Relaxed structures: F-43m CdS(110) on I41/amd ScVO4(101)

4 cells of CdS(110) on 3 of ScVO4(101), with [001] along [1-1-1]; the film is strained by +0.1% and −4.6% in the plane and +2.7% along its normal. The learned potential PET-MAD placed the film on the substrate, for up to three pairs of terminations. DFT then relaxed up to 6 Å on each side of the interface, with the rest of the substrate held and the rest of the film rigid, and the same atoms of each slab alone.

The strained slab of F-43m CdS(110) alone (44 Cd and 44 S atoms), relaxed in r2SCAN+rVV10:
88
Lattice="5.6838 0 0 -0.7455 16.3206 0 0 0 35.84" pbc="T T F"
S 1.333 1.437 7.126
S 1.145 5.516 7.125
S 0.96 9.597 7.126
S 0.773 13.677 7.126
Cd 2.421 3.54 7.782
Cd 2.234 7.621 7.783
Cd 2.047 11.701 7.783
Cd 1.862 15.78 7.783
Cd 0.098 1.442 9.305
Cd -0.088 5.523 9.306
Cd -0.274 9.602 9.306
Cd -0.461 13.682 9.306
S 4.213 3.425 9.484
S 4.027 7.505 9.484
S 3.84 11.585 9.484
S 3.654 15.664 9.485
S 1.428 1.397 11.506
S 1.242 5.477 11.506
S 1.056 9.558 11.506
S 0.87 13.637 11.506
Cd 2.812 3.506 11.589
Cd 2.625 7.586 11.589
Cd 2.438 11.665 11.59
Cd 2.252 15.746 11.59
Cd 0.109 1.45 13.665
S 4.22 3.423 13.664
Cd -0.078 5.53 13.665
S 4.033 7.503 13.664
Cd -0.264 9.61 13.665
S 3.847 11.584 13.664
Cd -0.451 13.69 13.665
S 3.661 15.664 13.664
S 1.471 1.383 15.792
Cd 2.857 3.49 15.793
S 1.285 5.463 15.792
Cd 2.671 7.57 15.793
S 1.098 9.544 15.792
Cd 2.485 11.65 15.793
S 0.912 13.624 15.792
Cd 2.298 15.73 15.793
Cd 0.109 1.45 17.921
S 4.22 3.423 17.92
Cd -0.078 5.53 17.921
S 4.033 7.503 17.92
Cd -0.264 9.61 17.921
S 3.847 11.584 17.92
Cd -0.451 13.69 17.921
S 3.661 15.664 17.92
S 1.471 1.383 20.048
Cd 2.857 3.49 20.049
S 1.285 5.463 20.048
Cd 2.671 7.57 20.049
S 1.098 9.544 20.048
Cd 2.485 11.65 20.049
S 0.912 13.624 20.048
Cd 2.298 15.73 20.049
Cd 0.109 1.45 22.177
S 4.22 3.423 22.176
Cd -0.078 5.53 22.177
S 4.033 7.503 22.176
Cd -0.264 9.61 22.177
S 3.847 11.584 22.176
Cd -0.451 13.69 22.177
S 3.661 15.664 22.176
S 1.429 1.387 24.335
Cd 2.812 3.497 24.251
S 1.243 5.467 24.335
Cd 2.626 7.577 24.251
S 1.056 9.547 24.335
Cd 2.439 11.657 24.251
S 0.87 13.628 24.335
Cd 2.253 15.737 24.251
S 4.217 3.404 26.353
S 4.03 7.484 26.353
S 3.844 11.564 26.353
S 3.658 15.644 26.353
Cd 0.101 1.422 26.538
Cd -0.085 5.502 26.538
Cd -0.272 9.582 26.538
Cd -0.458 13.662 26.538
Cd 2.423 3.518 28.052
Cd 2.237 7.598 28.052
Cd 2.05 11.678 28.052
Cd 1.864 15.758 28.052
S 1.337 1.415 28.715
S 1.151 5.496 28.715
S 0.965 9.576 28.715
S 0.778 13.656 28.715
